Relaxed structures: amorphous Hf32La29Sc28Ta11 oxide

A learned potential made each cell by melting and quenching, and DFT then relaxed it at 0 K.

A cell of the glass, with its volume free (Hf11La10O62Sc10Ta4), relaxed in r2SCAN+rVV10:
97
Lattice="10.892 0 0 0 10.892 0 0 0 10.892" pbc="T T T"
La 3.998 1.728 0.144
Sc 6.508 7.081 0.153
O 10.669 9.367 0.195
O 0.571 4.04 0.313
O 0.397 6.722 0.337
O 9.132 1.221 0.407
O 6.442 0.351 0.452
Ta 7.301 2.237 0.622
O 8.53 6.432 0.709
Sc 3.855 8.707 0.89
O 8.463 3.756 1.064
O 3.605 10.676 1.249
O 3.148 3.683 1.393
O 0.517 1.415 1.519
O 5.808 2.91 1.555
O 5.864 8.543 1.699
Sc 4.852 4.732 1.837
O 3.53 6.844 1.802
O 8.642 9.889 1.813
O 6.418 6.008 1.975
La 10.296 8.007 2.1
Ta 9.802 0.692 2.349
Hf 6.659 10.314 2.276
La 0.944 3.608 2.517
Hf 8.248 5.258 2.498
O 7.754 1.231 2.594
O 10.203 5.453 2.992
La 2.325 0.152 3.063
O 10.862 10.309 3.243
O 2.101 8.663 3.313
O 8.198 7.194 3.416
O 5.179 0.102 3.547
Sc 6.124 7.36 3.475
O 1.729 5.445 3.71
O 9.943 1.966 3.757
O 4.662 5.628 3.763
Hf 3.029 6.957 3.796
O 7.329 4.1 3.875
O 1.833 2.214 4.314
O 6.879 9.277 4.281
O 10.459 7.753 4.504
O 5.003 2.779 4.723
O 4.562 8.117 4.734
La 7.345 1.855 4.916
Hf 0.131 5.851 4.933
Hf 5.797 4.587 5.13
Ta 4.996 10.046 5.236
Hf 8.499 8.138 5.256
O 3.181 10.527 5.253
O 10.001 4.209 5.379
O 6.665 6.521 5.387
Sc 0.103 2.418 5.533
La 1.013 9.255 5.633
Sc 3.228 2.842 5.665
O 1.864 6.911 5.773
O 9.513 9.824 5.875
O 6.055 0.338 6.287
O 1.432 4.084 6.338
O 4.138 4.665 6.376
O 9.195 1.913 6.544
O 9.297 6.726 6.525
O 0.733 0.688 6.624
O 6.795 3.753 6.716
Sc 5.742 7.378 6.912
O 7.353 8.619 7.034
O 4.696 9.143 7.162
O 3.118 1.761 7.303
Hf 2.517 5.492 7.312
La 8.9 4.376 7.415
Hf 9.694 0.19 7.48
O 4.187 6.705 7.937
O 1.695 9.505 8.038
Ta 2.025 0.65 8.347
Hf 8.482 7.614 8.402
O 6.951 6.249 8.482
O 1.782 6.883 8.618
O 9.895 9.111 8.561
La 5.377 4.41 8.69
Hf 3.387 8.456 8.704
La 6.078 10.473 8.694
O 8.2 0.284 8.8
O 3.055 4.398 8.919
O 0.045 0.666 9.034
O 9.957 6.434 9.072
O 3.642 10.742 9.158
O 9.668 3.551 9.385
Hf 0.453 8.085 9.675
O 2.01 1.854 9.85
O 6.369 2.51 9.878
O 7.65 8.613 10.004
O 4.944 8.42 10.055
Sc 10.873 2.222 10.374
Sc 8.966 10.152 10.439
O 2.367 8.4 10.506
Sc 9.874 5.195 10.671
O 5.105 5.461 10.771
La 2.46 5.586 10.803

A cell of the glass, with its volume free (Hf12La10O64Sc10Ta4), relaxed in r2SCAN+rVV10:
100
Lattice="11.0567 0 0 0 11.0567 0 0 0 11.0567" pbc="T T T"
O 1.904 1.981 0.192
O 3.175 8.633 0.291
O 3.039 5.763 0.422
Hf 6.682 6.174 0.756
O 0.154 6.384 0.781
Ta 1.802 7.41 0.901
La 5.3 2.024 1.125
La 2.464 10.724 1.149
O 10.599 3.241 1.331
La 6.979 9.579 1.364
O 9.524 10.911 1.438
O 0.761 8.908 1.521
O 5.469 4.718 1.68
O 7.578 2.52 1.811
Ta 1.407 2.847 1.784
O 3.359 3.081 1.965
O 8.033 5.174 2.047
O 4.83 10.877 1.984
O 6.411 7.531 2.133
Sc 3.499 5.073 2.435
O 2.459 7.001 2.634
O 9.052 8.159 2.716
O 1.453 4.535 2.759
La 10.145 5.879 2.809
Sc 10.288 9.579 2.81
O 1.008 1.347 2.869
La 9.599 2.036 3.122
Hf 6.772 4.033 3.252
O 2.561 9.725 3.251
O 6.587 9.96 3.63
O 5.596 2.495 3.708
Hf 4.502 10.072 3.962
O 9.179 0.007 4.255
O 3.441 0.842 4.412
O 10.503 3.929 4.372
O 6.039 5.533 4.407
La 7.233 7.771 4.42
O 4.364 7.972 4.365
O 3.509 4.857 4.456
O 0.552 6.801 4.545
Hf 2.155 8.097 4.486
O 0.291 9.474 4.594
Sc 1.661 0.081 4.727
O 8.022 3.183 4.693
Sc 1.283 4.825 4.915
La 7.001 0.902 5.076
O 8.881 6.091 5.096
Ta 4.66 6.11 5.65
La 3.953 2.657 5.7
O 2.746 9.652 5.746
O 5.335 10.597 5.751
Hf 9.111 4.306 6.025
O 2.815 6.747 6.043
O 8.873 8.641 5.983
Hf 9.908 10.317 5.991
O 0.294 0.737 6.052
O 1.886 3.543 6.286
Sc 10.268 7.197 6.263
O 5.915 7.28 6.473
O 10.986 5.327 6.594
O 4.821 4.767 7.014
O 8.379 0.37 7.053
O 6.081 1.905 7.2
Sc 3.984 10.356 7.167
O 10.054 3.06 7.3
O 0.727 8.243 7.262
O 3.336 1.093 7.544
O 7.682 4.596 7.556
Sc 10.668 1.345 7.943
Sc 2.443 7.204 7.947
Hf 0.758 4.102 7.96
O 10.454 10.336 8.102
O 9.404 6.961 8.167
Sc 6.152 3.571 8.318
La 7.114 6.901 8.439
O 5.608 10.112 8.502
Hf 7.007 0.523 8.568
O 2.307 5.271 8.583
O 2.754 9.288 8.588
O 1.163 2.289 8.705
O 4.224 7.098 8.933
Ta 0.768 9.25 8.973
Hf 2.938 1.635 9.422
O 4.136 3.218 9.587
O 10.638 4.716 9.562
O 6.891 2.225 9.738
O 9.668 1.501 9.752
Hf 3.915 5.261 9.791
O 1.238 7.462 9.767
O 5.983 5.186 9.934
Sc 4.531 8.943 9.869
Hf 10.229 6.629 9.974
O 10.223 8.785 10.142
O 0.95 10.776 10.133
O 7.816 10.541 10.175
O 4.008 0.282 10.441
Hf 9.763 10.748 10.549
O 6.184 7.966 10.632
La 8.866 3.45 10.695
O 8.422 6.158 10.678

A cell of the glass, with its volume free (Hf11La10O62Sc10Ta4), relaxed in r2SCAN+rVV10:
97
Lattice="10.9498 0 0 0 10.9498 0 0 0 10.9498" pbc="T T T"
O 2.158 0.674 0.127
Sc 3.788 7.845 0.118
O 9.249 1.543 0.396
Sc 7.57 2.627 0.355
O 1.835 8.388 0.375
Ta 8.983 5.407 0.478
Hf 9.214 8.601 0.458
Hf 5.005 4.858 0.633
O 3.162 5.875 0.663
Sc 1.625 4.576 0.758
O 7.03 4.633 0.836
La 6.08 10.396 0.81
O 4.673 2.899 1.094
O 10.528 10.136 1.072
O 9.98 6.975 1.406
O 0.732 3.01 1.674
O 5.107 8.334 1.686
O 8.098 9.61 1.911
Hf 9.266 0.447 2.062
O 9.161 4.252 2.107
O 7.268 1.488 2.171
La 2.11 1.198 2.342
O 4.521 0.384 2.368
O 4.971 5.239 2.615
O 1.389 5.249 2.757
La 1.106 7.59 2.801
Hf 5.331 2.127 3.017
O 7.513 6.761 3.099
O 10.83 1.026 3.246
Hf 5.413 7.079 3.25
Hf 10.917 3.918 3.322
O 1.747 9.932 3.45
Hf 8.082 4.997 3.743
O 3.479 7.482 3.729
O 3.586 2.615 3.812
O 10.337 8.608 3.868
Sc 8.309 8.656 3.891
O 9.941 5.588 4.142
O 8.883 10.644 4.148
O 6.671 3.48 4.289
La 4 9.777 4.335
La 3.099 5.118 4.581
O 6.167 8.517 4.636
Hf 0.091 10.334 4.554
O 5.485 0.988 4.827
O 9.558 3.088 4.795
O 1.251 3.565 4.88
O 5.444 5.996 5.151
La 7.964 1.414 5.339
O 1.274 6.753 5.325
O 2.421 0.44 5.662
O 7.774 5.429 5.772
O 8.518 8.165 5.811
Sc 3.951 1.73 5.919
O 10.663 0.732 6.127
Hf 0.149 2.702 6.23
O 4.312 3.68 6.167
Ta 6.115 4.226 6.154
Hf 6.702 7.309 6.373
O 3.491 8.943 6.436
La 9.976 6.102 6.473
O 0.655 9.386 6.463
Hf 2.043 7.606 6.885
O 6.673 2.667 7.013
O 3.213 5.888 6.998
Ta 1.378 0.049 7.38
O 8.416 0.779 7.54
O 10.385 3.915 7.545
O 1.601 2 7.609
O 6.041 5.369 7.672
O 4.519 0.855 7.759
O 6.504 9.866 7.761
O 5.271 7.635 7.87
La 9.111 9.562 7.913
O 0.463 7.042 7.998
O 7.95 7.343 8.03
Sc 4.5 9.634 8.067
Sc 6.594 0.921 8.248
Ta 4.346 5.929 8.539
O 2.409 10.074 8.668
O 0.057 0.18 8.837
O 2.903 7.196 9.135
O 4.403 4.292 9.535
Sc 6.695 7.911 9.454
La 10.761 2.639 9.665
La 3.64 2.016 9.781
Sc 0.9 7.072 9.917
O 10.524 8.607 9.862
O 4.889 9.291 10.06
O 7.849 9.459 10.148
O 6.344 1.439 10.181
O 1.901 3.381 10.165
O 8.858 3.943 10.21
O 5.307 6.559 10.275
Sc 1.023 10.119 10.464
O 0.008 5.363 10.705
O 8.056 6.902 10.733

A cell of the glass, with its volume free (Hf11La11O62Sc9Ta4), relaxed in r2SCAN+rVV10:
97
Lattice="10.9005 0 0 0 10.9005 0 0 0 10.9005" pbc="T T T"
O 6.447 1.355 0.262
O 9.364 7.552 0.393
O 6.599 8.514 0.566
O 0.334 5.021 0.837
O 4.295 3.27 0.932
O 8.283 5.044 1.039
Hf 3.824 7.323 1.314
O 9.209 2.741 1.479
Sc 8.37 8.963 1.482
O 8.431 0.049 1.644
O 1.899 10.891 1.573
Ta 3.185 1.56 1.684
O 1.55 2.552 1.813
O 5.504 5.999 1.856
O 2.067 8.065 1.963
O 3.039 5.422 2.222
La 0.104 6.915 2.172
La 10.702 0.726 2.539
Ta 4.693 4.362 2.621
O 4.122 0.295 2.745
O 4.564 8.526 2.722
O 10.032 9.077 2.715
Ta 8.465 4.152 2.752
O 6.519 3.453 2.867
Sc 2.742 9.609 3.107
La 6.374 0.169 3.229
O 3.666 2.819 3.312
O 10.262 4.686 3.347
O 7.527 9.001 3.405
O 7.923 5.832 3.528
La 6.063 7.204 3.974
La 1.547 3.736 4.096
O 1.271 10.583 4.062
O 4.953 4.903 4.463
O 9.323 0.163 4.561
O 8.45 3.416 4.616
O 10.518 7.406 4.608
Hf 9.244 9.056 4.626
O 0.125 2.032 4.804
O 7.023 1.423 4.993
O 2.638 8.431 4.965
Sc 6.341 3.4 5.107
O 5.247 10.411 5.307
La 9.25 5.585 5.54
O 1.22 5.596 5.586
Hf 9.115 1.839 5.723
O 7.912 7.641 5.702
Sc 0.866 0.259 5.839
O 5.222 7.618 6.143
Hf 1.063 7.664 6.08
Hf 3.88 9.273 6.316
O 10.709 9.317 6.259
O 4.964 2.533 6.374
O 2.844 0.166 6.482
O 7.054 4.727 6.54
O 2.038 3.165 6.598
O 7.717 10.027 6.674
Hf 6.208 0.652 6.784
O 9.942 3.717 6.995
O 10.206 0.852 7.245
Ta 6.831 8.21 7.243
O 7.706 2.007 7.28
Hf 0.967 4.674 7.445
O 10.858 6.582 7.546
Hf 3.301 1.892 7.576
La 4.851 5.039 7.563
O 2.46 8.443 7.589
O 5.478 9.582 7.81
Sc 9.271 10.037 8.06
Sc 8.022 3.823 8.151
O 2.587 5.622 8.165
O 8.414 8.076 8.392
O 5.088 1.101 8.498
O 6.03 6.945 8.469
O 1.769 1.136 8.731
Sc 10.848 1.909 8.867
O 3.678 3.339 8.971
Sc 2.857 7.329 9.238
O 10.702 9.228 9.165
O 0.524 3.825 9.334
O 6.331 4.094 9.283
O 8.996 5.447 9.386
Hf 10.178 7.324 9.424
O 7.986 10.667 9.517
O 8.971 2.695 9.619
Sc 5.207 2.55 10.072
O 1.165 7.087 10.181
La 5.529 10.173 10.201
La 1.629 10.26 10.258
O 4.043 6.157 10.475
O 10.547 0.822 10.573
La 6.846 6.334 10.588
O 3.606 8.747 10.603
O 3.706 0.979 10.835
Hf 9.753 4.191 10.813
La 2.365 4.464 10.761
Hf 8.429 1.142 10.863

A cell of the glass, with its volume free (Hf11La10O62Sc10Ta4), relaxed in r2SCAN+rVV10:
97
Lattice="10.9635 0 0 0 10.9635 0 0 0 10.9635" pbc="T T T"
Sc 10.458 4.081 0.084
O 2.635 0.871 0.411
O 5.219 4.713 0.355
O 6.993 7.683 0.38
O 10.945 0.558 0.536
O 9.157 2.538 0.469
Sc 2.806 8.707 0.559
La 3.265 3.119 0.699
Hf 8.854 6.809 0.73
O 5.283 1.716 0.849
O 10.78 6.036 0.772
O 2.432 6.802 0.934
O 4.636 9.473 0.913
O 7.953 0.434 1.403
O 0.873 3.594 1.626
O 9.598 8.616 1.834
O 6.962 3.309 1.999
Hf 1.399 5.464 2.178
O 1.557 9.356 2.153
La 6.929 9.388 2.224
Hf 8.753 2.408 2.462
O 3.398 4.749 2.478
O 7.982 6.416 2.547
La 5.859 5.26 2.622
La 1.401 0.895 2.684
Hf 5.619 1.72 2.844
O 3.586 2.088 2.89
Ta 0.092 8.595 3.031
O 0.003 6.706 3.299
O 9.392 4.07 3.408
O 5.383 10.789 3.352
O 10.229 1.558 3.554
O 7.555 1.676 3.964
O 1.483 4.768 4.113
O 5.427 3.329 4.173
Hf 3.28 3.614 4.338
O 10.589 9.903 4.31
O 7.905 10.096 4.286
Hf 8.996 5.942 4.353
O 1.584 2.399 4.54
O 6.1 8.035 4.622
O 1.64 8.299 4.657
La 4.082 9.507 4.841
O 2.24 10.936 4.768
Sc 10.818 3.453 4.863
Sc 9.222 0.505 4.981
O 7.305 5.107 5.101
O 8.809 7.761 5.159
O 3.854 5.375 5.256
Sc 7.223 3.035 5.401
O 10.339 5.282 5.655
Ta 7.429 8.982 5.728
La 1.601 6.29 5.828
Hf 0.995 9.679 5.965
O 9.157 2.399 6.072
Sc 1.998 1.442 6.255
O 3.542 2.673 6.26
O 0.043 0.498 6.373
La 5.593 6.203 6.432
O 5.745 9.808 6.625
O 6.386 1.884 6.74
O 3.746 7.773 6.679
O 0.699 3.172 6.819
O 8.49 10.489 6.791
O 2.768 10.073 7.009
O 0.239 8.442 7.404
O 7.799 8.133 7.548
Hf 10.14 1.81 7.792
Sc 4.858 2.731 7.778
Sc 6.834 0.367 8.047
O 1.957 5.439 7.973
O 5.653 4.504 8.171
Ta 4.017 8.985 8.203
Sc 9.508 9.245 8.231
O 1.477 1.569 8.489
Ta 1.542 3.647 8.573
O 5.441 7.349 8.626
O 10.402 0.029 8.985
O 8.397 1.674 8.973
O 10.602 3.324 9.137
O 5.553 1.468 9.208
O 3.365 3.324 9.154
O 5.594 9.794 9.178
O 3.047 7.826 9.392
Hf 7.027 8.31 9.458
O 3.183 10.312 9.461
La 4.088 5.714 9.627
La 0.712 7.047 9.639
O 8.019 10.105 9.62
O 9.254 7.751 9.786
Hf 1.314 0.092 9.997
O 1.459 4.577 10.294
O 1.047 9.114 10.448
La 6.932 3.294 10.474
Sc 4.628 0.153 10.655
Hf 9.119 0.581 10.69
O 8.547 5.039 10.826

A cell of the glass, with its volume free (Hf12La10O64Sc10Ta4), relaxed in r2SCAN+rVV10:
100
Lattice="11.1139 0 0 0 11.1139 0 0 0 11.1139" pbc="T T T"
O 9.403 1.456 0.046
Hf 8.314 5.656 0.184
O 6.374 6.288 0.42
O 0.38 7.58 0.62
O 9.957 10.023 0.565
La 2.901 3.212 0.677
O 7.355 10.055 0.667
La 2.555 9.264 0.939
O 5.076 8.402 1.046
O 2.848 6.96 1.142
O 8.845 7.599 1.131
Sc 11.005 0.694 1.256
O 1.358 4.717 1.311
Hf 4.661 6.246 1.52
La 6.391 1.181 1.733
Sc 10.585 4.304 1.909
O 4.416 10.802 1.956
O 4.425 4.395 2.185
O 8.398 4.924 2.162
Sc 8.646 9.581 2.323
O 1.572 11.019 2.266
O 10.686 2.369 2.415
Sc 1.473 6.567 2.635
O 2.628 2.39 2.902
Hf 5.518 9.174 2.88
O 9.877 0.032 2.96
O 10.795 5.847 3.117
O 1.79 8.449 3.06
Sc 9.049 6.771 3.185
O 7.004 10.607 3.156
Hf 3.26 0.59 3.346
O 7.91 2.179 3.322
O 4.833 7.27 3.402
O 7.206 8.04 3.455
O 9.815 8.527 3.518
O 5.032 1.689 3.724
Ta 9.736 1.667 4.031
Hf 7.654 4.043 4.261
La 0.392 9.69 4.282
La 3.8 3.792 4.422
O 2.337 5.898 4.412
O 5.855 5.009 4.481
O 4.678 10.065 4.523
O 9.605 3.564 4.706
O 8.221 5.953 4.869
Hf 6.293 6.869 4.914
O 2.395 10.928 5.019
O 0.234 1.773 5.107
La 6.464 0.672 5.348
O 8.947 0.543 5.474
O 7.078 2.994 5.814
O 1.799 8.346 5.902
Hf 3.486 9.5 6.089
Ta 1.984 6.327 6.244
O 4.846 7.875 6.178
O 3.215 2.24 6.291
Sc 10.873 3.574 6.305
O 0.292 5.576 6.43
Sc 1.551 0.995 6.46
O 7.418 9.606 6.68
O 3.087 4.93 6.772
O 10.155 8.484 6.828
O 0.067 10.718 6.925
O 7.015 6.95 6.952
Hf 9.227 10.443 7.202
O 4.805 9.963 7.54
O 5.904 1.176 7.558
La 9.257 6.46 7.561
O 2.356 10.433 7.646
O 0.946 2.509 7.658
O 9.58 3.954 7.721
Ta 6.124 8.538 7.672
Hf 0.785 8.881 7.933
Hf 3.185 3.256 8.049
O 2.143 7.247 8.032
La 7.259 2.913 8.126
O 8.8 0.935 8.442
O 5.037 3.976 8.411
O 10.928 7.355 9.133
Hf 5.208 0.239 9.152
O 3.606 1.639 9.232
O 5.575 7.472 9.201
O 9.478 9.667 9.185
O 6.684 9.762 9.265
Sc 2.162 0.151 9.552
La 10.708 2.846 9.628
O 1.896 3.967 9.557
Sc 5.555 5.468 9.622
O 7.435 4.641 9.797
O 8.491 7.269 9.912
O 1.022 9.549 9.885
La 1.7 6.147 10.249
O 3.751 10.405 10.272
Hf 8.419 11.097 10.271
O 6.575 1.162 10.352
Ta 10.114 8.317 10.694
O 4.016 5.247 10.805
Sc 6.604 8.345 10.843
O 1.133 1.385 10.859
O 10.105 4.725 11.03
